Relaxed structures: amorphous AlHoO3 on GaN

The learned potential PET-MAD made the insulator by melting and quenching. DFT then relaxed each cell, the stacks only partly.

A periodic stack with two interfaces, and hydrogen caps where the channel is cut (Al23Ga120H18Ho23N120O78), relaxed in r2SCAN:
382
Lattice="9.5674 5.5237 0 -9.5674 5.5237 0 0 0 46.2758" pbc="T T T"
Ga -4.748 2.848 0.045
Ga -1.541 8.237 0.033
Ga -3.217 5.532 0.132
Ga 6.203 5.646 0.162
Ga 3.217 5.504 0.251
N 1.601 4.517 0.465
N 1.567 10.088 0.542
N -0.007 1.843 0.578
N -1.553 4.625 0.577
N 7.885 4.626 0.571
N 0.074 7.333 0.592
N -3.161 1.936 0.711
N -4.88 4.686 0.668
N -6.259 7.424 0.663
N -3.139 7.376 0.713
N 3.253 7.354 0.675
N 4.753 4.546 0.758
Ga -1.579 4.604 2.544
Ga 1.574 4.582 2.547
Ga 0.014 7.354 2.547
Ga 1.593 10.115 2.546
Ga -0.009 1.845 2.554
Ga -3.179 1.865 2.623
Ga -4.803 4.62 2.602
Ga 7.963 4.602 2.563
Ga -6.354 7.376 2.593
Ga -3.187 7.373 2.616
Ga 3.195 7.379 2.619
Ga 4.784 4.58 2.668
N 0 0 3.237
N -4.784 2.762 3.237
N -1.595 2.762 3.237
N 1.595 2.762 3.237
N 4.784 2.762 3.237
N -6.378 5.524 3.237
N -3.189 5.524 3.237
N 0 5.524 3.237
N 3.189 5.524 3.237
N 6.378 5.524 3.237
N -1.595 8.286 3.237
N 1.595 8.286 3.237
Ga 0 0 5.194
Ga -4.784 2.762 5.194
Ga -1.595 2.762 5.194
Ga 1.595 2.762 5.194
Ga 4.784 2.762 5.194
Ga -6.378 5.524 5.194
Ga -3.189 5.524 5.194
Ga 0 5.524 5.194
Ga 3.189 5.524 5.194
Ga 6.378 5.524 5.194
Ga -1.595 8.286 5.194
Ga 1.595 8.286 5.194
N -3.189 1.841 5.835
N 0 1.841 5.835
N 3.189 1.841 5.835
N -7.973 4.603 5.835
N -4.784 4.603 5.835
N -1.595 4.603 5.835
N 1.595 4.603 5.835
N 4.784 4.603 5.835
N 7.973 4.603 5.835
N -3.189 7.365 5.835
N 0 7.365 5.835
N 3.189 7.365 5.835
Ga -3.189 1.841 7.791
Ga 0 1.841 7.791
Ga 3.189 1.841 7.791
Ga -7.973 4.603 7.791
Ga -4.784 4.603 7.791
Ga -1.595 4.603 7.791
Ga 1.595 4.603 7.791
Ga 4.784 4.603 7.791
Ga 7.973 4.603 7.791
Ga -3.189 7.365 7.791
Ga 0 7.365 7.791
Ga 3.189 7.365 7.791
N 0 0 8.432
N -4.784 2.762 8.432
N -1.595 2.762 8.432
N 1.595 2.762 8.432
N 4.784 2.762 8.432
N -6.378 5.524 8.432
N -3.189 5.524 8.432
N 0 5.524 8.432
N 3.189 5.524 8.432
N 6.378 5.524 8.432
N -1.595 8.286 8.432
N 1.595 8.286 8.432
Ga 0 0 10.389
Ga -4.784 2.762 10.389
Ga -1.595 2.762 10.389
Ga 1.595 2.762 10.389
Ga 4.784 2.762 10.389
Ga -6.378 5.524 10.389
Ga -3.189 5.524 10.389
Ga 0 5.524 10.389
Ga 3.189 5.524 10.389
Ga 6.378 5.524 10.389
Ga -1.595 8.286 10.389
Ga 1.595 8.286 10.389
N -3.189 1.841 11.029
N 0 1.841 11.029
N 3.189 1.841 11.029
N -7.973 4.603 11.029
N -4.784 4.603 11.029
N -1.595 4.603 11.029
N 1.595 4.603 11.029
N 4.784 4.603 11.029
N 7.973 4.603 11.029
N -3.189 7.365 11.029
N 0 7.365 11.029
N 3.189 7.365 11.029
H -3.189 1.841 12.049
H 0 1.841 12.049
H 3.189 1.841 12.049
H -7.973 4.603 12.049
H -1.595 4.603 12.049
H 4.784 4.603 12.049
H -3.189 7.365 12.049
H 0 7.365 12.049
H 3.189 7.365 12.049
H -3.189 1.841 16.009
H 0 1.841 16.009
H 3.189 1.841 16.009
H -7.973 4.603 16.009
H -1.595 4.603 16.009
H 4.784 4.603 16.009
H -3.189 7.365 16.009
H 0 7.365 16.009
H 3.189 7.365 16.009
N -3.189 1.841 17.029
N 0 1.841 17.029
N 3.189 1.841 17.029
N -7.973 4.603 17.029
N -4.784 4.603 17.029
N -1.595 4.603 17.029
N 1.595 4.603 17.029
N 4.784 4.603 17.029
N 7.973 4.603 17.029
N -3.189 7.365 17.029
N 0 7.365 17.029
N 3.189 7.365 17.029
Ga 0 0 17.669
Ga -4.784 2.762 17.669
Ga -1.595 2.762 17.669
Ga 1.595 2.762 17.669
Ga 4.784 2.762 17.669
Ga -6.378 5.524 17.669
Ga -3.189 5.524 17.669
Ga 0 5.524 17.669
Ga 3.189 5.524 17.669
Ga 6.378 5.524 17.669
Ga -1.595 8.286 17.669
Ga 1.595 8.286 17.669
N 0 0 19.626
N -4.784 2.762 19.626
N -1.595 2.762 19.626
N 1.595 2.762 19.626
N 4.784 2.762 19.626
N -6.378 5.524 19.626
N -3.189 5.524 19.626
N 0 5.524 19.626
N 3.189 5.524 19.626
N 6.378 5.524 19.626
N -1.595 8.286 19.626
N 1.595 8.286 19.626
Ga -3.189 1.841 20.266
Ga 0 1.841 20.266
Ga 3.189 1.841 20.266
Ga -7.973 4.603 20.266
Ga -4.784 4.603 20.266
Ga -1.595 4.603 20.266
Ga 1.595 4.603 20.266
Ga 4.784 4.603 20.266
Ga 7.973 4.603 20.266
Ga -3.189 7.365 20.266
Ga 0 7.365 20.266
Ga 3.189 7.365 20.266
N -3.189 1.841 22.223
N 0 1.841 22.223
N 3.189 1.841 22.223
N -7.973 4.603 22.223
N -4.784 4.603 22.223
N -1.595 4.603 22.223
N 1.595 4.603 22.223
N 4.784 4.603 22.223
N 7.973 4.603 22.223
N -3.189 7.365 22.223
N 0 7.365 22.223
N 3.189 7.365 22.223
Ga 0 0 22.863
Ga -4.784 2.762 22.863
Ga -1.595 2.762 22.863
Ga 1.595 2.762 22.863
Ga 4.784 2.762 22.863
Ga -6.378 5.524 22.863
Ga -3.189 5.524 22.863
Ga 0 5.524 22.863
Ga 3.189 5.524 22.863
Ga 6.378 5.524 22.863
Ga -1.595 8.286 22.863
Ga 1.595 8.286 22.863
N 0 0 24.82
N -4.784 2.762 24.82
N -1.595 2.762 24.82
N 1.595 2.762 24.82
N 4.784 2.762 24.82
N -6.378 5.524 24.82
N -3.189 5.524 24.82
N 0 5.524 24.82
N 3.189 5.524 24.82
N 6.378 5.524 24.82
N -1.595 8.286 24.82
N 1.595 8.286 24.82
Ga 3.19 7.379 25.422
Ga -3.191 1.846 25.493
Ga -0.009 1.847 25.483
Ga 3.187 1.85 25.491
Ga -7.961 4.609 25.473
Ga -4.781 4.598 25.489
Ga -1.595 4.599 25.475
Ga 1.585 4.584 25.458
Ga 4.785 4.6 25.46
Ga 7.966 4.606 25.462
Ga -3.195 7.363 25.499
Ga 0.004 7.356 25.47
N 3.165 7.396 27.338
N -0.051 1.828 27.443
N 3.186 1.875 27.442
N 1.573 4.53 27.401
N -7.944 4.627 27.431
N -4.769 4.577 27.441
N -1.59 4.594 27.409
N 4.751 4.617 27.405
N 7.947 4.598 27.417
N 0.014 7.335 27.428
N -3.199 7.366 27.501
N 6.354 7.364 27.452
Ga 3.115 5.561 27.883
Ga -1.568 8.283 28.043
Ga 1.609 8.293 28.029
Ga -0.009 11.029 27.997
Ga 1.547 2.696 28.141
Ga -1.635 2.772 28.134
Ga 4.767 2.797 28.116
Ga -3.172 5.486 28.09
Ga 0.014 5.474 28.067
Ga 6.349 5.522 28.078
Ga -6.332 5.562 28.106
Ga 4.738 8.249 28.093
O 2.96 5.805 29.716
O 0.089 5.067 29.868
O -2.941 5.379 29.942
O 6.036 5.539 29.9
O -5.915 5.821 29.86
O 4.439 8.173 29.938
O 1.579 8.338 29.898
O -1.322 8.375 29.892
O 0.02 10.801 29.87
O 1.428 2.285 29.966
O -1.757 2.854 29.978
O 4.825 3.14 29.996
Al 4.379 4.942 30.477
Al 0.117 9.123 30.574
Al -1.443 4.488 30.825
Al 0.473 1.11 30.903
Al 2.952 7.427 30.903
Ho -4.811 4.476 31.111
Al 1.403 4.971 31.134
Ho -2.764 7.382 31.205
Ho 3.329 1.986 31.372
O 2.97 4.141 31.524
Ho 6.597 6.987 31.516
O 4.45 6.25 31.775
O -1.412 5.956 31.912
O -7.793 6.115 32.022
O 1.702 6.535 31.978
O -0.789 1.407 32.122
O 0.174 3.976 32.127
O -2.987 3.621 32.202
O 2.979 8.92 32.198
O -4.489 6.304 32.258
O 0.125 9.411 32.308
Al -7.862 4.566 32.786
Al -0.143 2.621 33.233
O -2.946 8.352 33.21
Ho 3.93 4.835 33.441
O 3.916 2.638 33.548
Ho -0.454 5.622 33.756
O 6.34 5.915 33.827
Al -4.091 7.074 33.848
Al -2.878 4.079 33.917
Ho 2.087 7.526 34.012
O 1.764 5.093 34.266
Ho -1.503 9.571 34.337
O 0.967 2.065 34.438
O -1.286 3.4 34.396
O -2.677 5.756 34.413
O 1.803 9.814 34.519
O -0.098 7.611 34.557
O -4.169 3.273 34.747
O 3.839 6.578 34.669
Al 5.485 6.963 34.953
Ho 2.928 2.244 35.443
O -4.767 6.709 35.465
Al 2.127 5.179 36.006
O 8.338 5.717 35.96
Ho -0.22 2.047 36.231
O -1.956 8.424 36.205
O 3.548 4.145 36.349
Al -7.798 4.586 36.263
O 1.679 6.828 36.337
Al 0.025 7.535 36.375
Al -4.671 3.573 36.459
O 5.316 7.355 36.705
O 0.967 4.048 36.798
O -7.897 6.311 36.769
Ho -3.05 6.569 36.799
O -6.189 4.255 36.946
O 0.512 9.142 37.022
O -0.843 6.138 37.118
O -3.44 4.402 37.352
Ho -1.484 9.919 37.741
Al -0.045 4.836 38.006
O 6.079 5.113 38.323
Al 5.249 6.661 38.292
O -4.656 7.334 38.274
O -0.973 3.311 38.444
Ho -6.347 5.999 38.593
Ho 3.922 3.86 38.658
Al -2.702 3.769 38.854
O 3.728 6.085 38.981
O 2.156 2.294 39.234
O -3.435 2.235 39.343
O -1.681 8.463 39.538
O 0.624 5.347 39.576
O -2.498 5.371 39.62
O 8.881 5.701 39.654
Ho 0.202 2.126 40.071
O 2.146 9.001 40.124
Ho 2.184 6.816 40.262
Ho -3.637 7.298 40.304
O 5.087 3.755 40.498
Ho 6.638 5.315 40.527
O -5.545 5.723 40.545
Ho -0.042 9.296 40.865
Ho -0.983 5.605 41.132
Al -6.432 4.394 41.325
O -1.563 3.602 41.721
O 0.347 7.275 41.796
O -5.179 3.381 42.036
O -1.846 9.671 41.955
O -2.797 6.48 42.237
O 0.188 1.65 42.302
O -7.846 4.893 42.309
O 2.664 6.199 42.294
O 6.706 6.661 42.426
Al -1.421 2.18 42.787
Ho -3.428 4.238 43.058
Al 1.234 6.73 43.277
Ho 4.407 7.077 43.28
Al -8.525 6.056 43.403
Ho 7.189 4.679 43.848
Al -2.95 7.241 43.838
O 0.241 5.603 44.191
O -1.756 2.919 44.334
O 9.197 5.501 44.382
O 2.107 7.742 44.423
O -4.138 8.449 44.399
O -1.56 8.153 44.463
O -4.599 3.165 44.563
O -3.356 5.733 44.612
O 5.472 5.791 44.741
O -7.512 6.689 44.769
Ga 0.019 5.524 46.007
Ga 1.672 8.211 46.146
Ga 1.668 2.569 46.194
Ga -1.606 2.797 46.159
Ga 9.517 5.517 46.216
Ga -6.48 5.642 46.244
Ga -4.653 8.311 46.19

A periodic stack with two interfaces, and hydrogen caps where the channel is cut (Al23Ga120H18Ho23N120O78), relaxed in r2SCAN:
382
Lattice="9.5674 5.5237 0 -9.5674 5.5237 0 0 0 46.6792" pbc="T T T"
Ga -6.477 5.508 0.012
Ga -0.008 5.496 0.011
Ga 6.344 5.573 0.018
Ga 9.538 5.534 0.059
Ga -3.128 5.576 0.129
Ga -4.795 8.248 0.051
N -0.022 1.84 0.626
N -3.191 1.894 0.617
N 1.6 4.584 0.625
N 4.755 4.605 0.593
N 7.947 4.625 0.633
N -4.79 4.658 0.588
N -0.049 7.353 0.627
N 3.164 7.367 0.609
N -1.595 4.568 0.668
N -6.405 7.346 0.653
N -3.169 7.408 0.7
N 1.52 10.094 0.674
Ga -0.005 1.846 2.588
Ga 3.182 1.838 2.595
Ga -3.185 1.857 2.572
Ga -4.788 4.608 2.575
Ga -1.589 4.59 2.605
Ga 1.601 4.601 2.576
Ga 4.774 4.607 2.57
Ga 7.97 4.604 2.599
Ga -3.184 7.376 2.629
Ga -0.006 7.365 2.581
Ga 3.184 7.363 2.568
Ga 1.583 10.118 2.608
N 0 0 3.237
N -4.784 2.762 3.237
N -1.595 2.762 3.237
N 1.595 2.762 3.237
N 4.784 2.762 3.237
N -6.378 5.524 3.237
N -3.189 5.524 3.237
N 0 5.524 3.237
N 3.189 5.524 3.237
N 6.378 5.524 3.237
N -1.595 8.286 3.237
N 1.595 8.286 3.237
Ga 0 0 5.194
Ga -4.784 2.762 5.194
Ga -1.595 2.762 5.194
Ga 1.595 2.762 5.194
Ga 4.784 2.762 5.194
Ga -6.378 5.524 5.194
Ga -3.189 5.524 5.194
Ga 0 5.524 5.194
Ga 3.189 5.524 5.194
Ga 6.378 5.524 5.194
Ga -1.595 8.286 5.194
Ga 1.595 8.286 5.194
N -3.189 1.841 5.835
N 0 1.841 5.835
N 3.189 1.841 5.835
N -7.973 4.603 5.835
N -4.784 4.603 5.835
N -1.595 4.603 5.835
N 1.595 4.603 5.835
N 4.784 4.603 5.835
N 7.973 4.603 5.835
N -3.189 7.365 5.835
N 0 7.365 5.835
N 3.189 7.365 5.835
Ga -3.189 1.841 7.792
Ga 0 1.841 7.792
Ga 3.189 1.841 7.792
Ga -7.973 4.603 7.792
Ga -4.784 4.603 7.792
Ga -1.595 4.603 7.792
Ga 1.595 4.603 7.792
Ga 4.784 4.603 7.792
Ga 7.973 4.603 7.792
Ga -3.189 7.365 7.792
Ga 0 7.365 7.792
Ga 3.189 7.365 7.792
N 0 0 8.432
N -4.784 2.762 8.432
N -1.595 2.762 8.432
N 1.595 2.762 8.432
N 4.784 2.762 8.432
N -6.378 5.524 8.432
N -3.189 5.524 8.432
N 0 5.524 8.432
N 3.189 5.524 8.432
N 6.378 5.524 8.432
N -1.595 8.286 8.432
N 1.595 8.286 8.432
Ga 0 0 10.389
Ga -4.784 2.762 10.389
Ga -1.595 2.762 10.389
Ga 1.595 2.762 10.389
Ga 4.784 2.762 10.389
Ga -6.378 5.524 10.389
Ga -3.189 5.524 10.389
Ga 0 5.524 10.389
Ga 3.189 5.524 10.389
Ga 6.378 5.524 10.389
Ga -1.595 8.286 10.389
Ga 1.595 8.286 10.389
N -3.189 1.841 11.029
N 0 1.841 11.029
N 3.189 1.841 11.029
N -7.973 4.603 11.029
N -4.784 4.603 11.029
N -1.595 4.603 11.029
N 1.595 4.603 11.029
N 4.784 4.603 11.029
N 7.973 4.603 11.029
N -3.189 7.365 11.029
N 0 7.365 11.029
N 3.189 7.365 11.029
H -3.189 1.841 12.049
H 0 1.841 12.049
H 3.189 1.841 12.049
H -7.973 4.603 12.049
H -1.595 4.603 12.049
H 4.784 4.603 12.049
H -3.189 7.365 12.049
H 0 7.365 12.049
H 3.189 7.365 12.049
H -3.189 1.841 16.009
H 0 1.841 16.009
H 3.189 1.841 16.009
H -7.973 4.603 16.009
H -1.595 4.603 16.009
H 4.784 4.603 16.009
H -3.189 7.365 16.009
H 0 7.365 16.009
H 3.189 7.365 16.009
N -3.189 1.841 17.029
N 0 1.841 17.029
N 3.189 1.841 17.029
N -7.973 4.603 17.029
N -4.784 4.603 17.029
N -1.595 4.603 17.029
N 1.595 4.603 17.029
N 4.784 4.603 17.029
N 7.973 4.603 17.029
N -3.189 7.365 17.029
N 0 7.365 17.029
N 3.189 7.365 17.029
Ga 0 0 17.669
Ga -4.784 2.762 17.669
Ga -1.595 2.762 17.669
Ga 1.595 2.762 17.669
Ga 4.784 2.762 17.669
Ga -6.378 5.524 17.669
Ga -3.189 5.524 17.669
Ga 0 5.524 17.669
Ga 3.189 5.524 17.669
Ga 6.378 5.524 17.669
Ga -1.595 8.286 17.669
Ga 1.595 8.286 17.669
N 0 0 19.626
N -4.784 2.762 19.626
N -1.595 2.762 19.626
N 1.595 2.762 19.626
N 4.784 2.762 19.626
N -6.378 5.524 19.626
N -3.189 5.524 19.626
N 0 5.524 19.626
N 3.189 5.524 19.626
N 6.378 5.524 19.626
N -1.595 8.286 19.626
N 1.595 8.286 19.626
Ga -3.189 1.841 20.266
Ga 0 1.841 20.266
Ga 3.189 1.841 20.266
Ga -7.973 4.603 20.266
Ga -4.784 4.603 20.266
Ga -1.595 4.603 20.266
Ga 1.595 4.603 20.266
Ga 4.784 4.603 20.266
Ga 7.973 4.603 20.266
Ga -3.189 7.365 20.266
Ga 0 7.365 20.266
Ga 3.189 7.365 20.266
N -3.189 1.841 22.223
N 0 1.841 22.223
N 3.189 1.841 22.223
N -7.973 4.603 22.223
N -4.784 4.603 22.223
N -1.595 4.603 22.223
N 1.595 4.603 22.223
N 4.784 4.603 22.223
N 7.973 4.603 22.223
N -3.189 7.365 22.223
N 0 7.365 22.223
N 3.189 7.365 22.223
Ga 0 0 22.863
Ga -4.784 2.762 22.863
Ga -1.595 2.762 22.863
Ga 1.595 2.762 22.863
Ga 4.784 2.762 22.863
Ga -6.378 5.524 22.863
Ga -3.189 5.524 22.863
Ga 0 5.524 22.863
Ga 3.189 5.524 22.863
Ga 6.378 5.524 22.863
Ga -1.595 8.286 22.863
Ga 1.595 8.286 22.863
N 0 0 24.82
N -4.784 2.762 24.82
N -1.595 2.762 24.82
N 1.595 2.762 24.82
N 4.784 2.762 24.82
N -6.378 5.524 24.82
N -3.189 5.524 24.82
N 0 5.524 24.82
N 3.189 5.524 24.82
N 6.378 5.524 24.82
N -1.595 8.286 24.82
N 1.595 8.286 24.82
Ga -4.786 4.605 25.444
Ga -1.577 4.604 25.44
Ga 4.768 4.599 25.444
Ga 6.373 7.364 25.443
Ga 0.007 1.841 25.462
Ga 3.187 1.843 25.452
Ga -7.976 4.606 25.506
Ga 1.602 4.603 25.503
Ga -3.175 7.374 25.479
Ga 0.017 7.375 25.524
Ga 3.184 7.365 25.519
Ga -1.588 10.113 25.478
N 0.017 1.849 27.397
N 3.199 1.859 27.381
N -4.777 4.616 27.369
N -1.523 4.606 27.362
N 4.749 4.564 27.371
N 6.377 7.327 27.381
N -3.128 7.375 27.443
N -1.592 10.084 27.438
N 1.638 4.599 27.474
N -7.975 4.655 27.486
N 0.094 7.402 27.51
N 3.211 7.374 27.503
Ga 6.325 5.451 27.928
Ga -1.585 2.772 27.96
Ga -3.16 5.495 27.952
Ga -6.342 5.581 28.04
Ga -4.761 8.251 28.007
Ga -0.038 0.034 28.104
Ga 1.602 2.746 28.086
Ga -4.732 2.776 28.059
Ga 0.065 5.524 28.095
Ga 3.231 5.52 28.176
Ga -1.526 8.272 28.191
Ga 1.689 8.371 28.241
O -2.819 5.374 29.725
O -1.815 2.527 29.766
O 6.153 5.307 29.823
O 1.665 2.506 29.921
O 4.663 2.734 29.862
O -4.656 3.138 29.857
O 9.047 5.704 29.89
O -6.12 5.755 29.902
O 3.41 5.358 30.002
O 0.058 5.568 29.975
O -1.288 7.985 30.07
O 2.028 8.843 30.088
Al 7.449 6.366 30.331
Al -1.507 6.268 30.485
Al -5.968 4.087 30.581
Al 3.195 1.987 30.704
Al 4.8 4.329 30.735
Ho -2.921 3.75 31.247
Ho 0.295 1.562 31.581
Ho 1.664 5.094 31.562
Ho 0.329 8.696 31.712
O 3.401 3.624 31.809
O -2.145 1.374 31.975
O -5.039 4.191 32.112
O -2.067 5.764 32.05
O -7.13 6.739 32.143
O 5.738 4.037 32.351
O 0.188 3.602 32.457
O 1.586 7.054 32.609
O 0.009 10.665 32.563
Ho -3.063 7.255 33.263
O -1.271 8.426 33.252
Ho 7.543 5.165 33.435
Al 4.142 3.968 33.459
Al -4.907 4.286 33.842
Al -6.843 6.804 33.836
O 2.412 4.692 33.919
O -5.351 7.788 34.132
O -6.361 5.168 34.41
O -3.591 5.255 34.389
Ho 0.385 3.922 34.515
O 5 5.077 34.635
Ho 3.019 6.674 34.646
O 4.842 8.197 34.573
O -1.806 1.758 34.746
O 1.432 1.875 34.882
O -0.832 5.639 35.25
Ho -0.553 8.042 35.345
O -2.719 7.454 35.422
O 1.725 8.263 35.426
O -1.34 10.167 35.541
Al -3.231 2.476 35.551
Al -7.016 4.254 35.747
Al -2.543 5.548 35.851
Al 8.074 6.236 36.185
Al 5.109 5.246 36.425
Ho -4.819 7.532 36.363
Al 1.376 1.369 36.625
O -2.646 3.8 36.592
O -8.093 5.168 36.744
O 3.427 5.736 36.7
O 6.32 6.549 36.689
O -5.861 3.871 36.992
O -0.316 1.645 37.146
O 2.698 2.355 37.258
O 5.417 3.755 37.34
O -3.537 6.124 37.386
O 0.588 4.868 37.603
O -0.185 7.837 37.613
Ho 1.881 8.792 38.181
Ho 2.641 4.344 38.307
Ho -0.769 3.39 38.423
Ho -4.226 4.168 38.424
Al 0.182 6.333 38.495
Ho -2.366 8.029 38.572
O 1.705 6.659 39.326
O -1.285 6.208 39.419
O 3.752 8.299 39.5
O -2.468 3.59 39.648
O 0.978 3.214 39.738
O -1.796 9.814 39.715
O 4.081 5.271 39.841
O 1.464 10.086 39.794
O -4.68 5.333 40.24
Al 3.256 6.75 40.213
O -3.881 7.867 40.18
Ho 5.859 4.356 40.843
Ho -0.234 10.717 41.018
Ho -2.465 5.275 41.065
Ho -6.581 4.025 41.18
Al -5.01 6.809 41.264
Al 1.46 2.926 41.372
O 3.182 2.429 41.522
O 3.15 7.231 41.975
O 0.366 1.737 42.259
O 7.656 4.937 42.389
O -5.875 5.56 42.42
O 1.621 4.309 42.486
O 1.099 9.694 42.462
O -0.882 5.741 42.573
O -3.685 6.898 42.6
O 4.916 4.616 42.769
O -2.914 4.096 42.93
Ho 1.098 6.243 43.265
Ho 3.345 3.41 43.526
Ho 4.678 6.562 43.585
Al -1.51 4.7 43.914
Ho -4.658 4.907 43.949
Al 0.149 1.903 44.002
Al 7.718 4.799 44.082
Al -3.157 7.457 44.142
Al 1.385 9.91 44.145
O -1.173 2.914 44.717
O 3.106 5.53 44.723
O 9.434 5.539 44.7
O 1.609 2.446 44.83
O -4.837 2.858 44.824
O 1.255 8.284 44.822
O -1.946 8.63 44.766
O -6.778 5.135 44.921
O -0.074 5.367 44.898
O 6.488 5.755 44.878
O -4.703 7.877 44.923
O -2.787 5.833 44.95
Ga 1.586 2.744 46.648
Ga -4.812 2.788 46.639
Ga -1.583 2.771 46.583
Ga 3.149 5.53 46.591
Ga 1.551 8.251 46.637
Ga -1.607 8.318 46.674
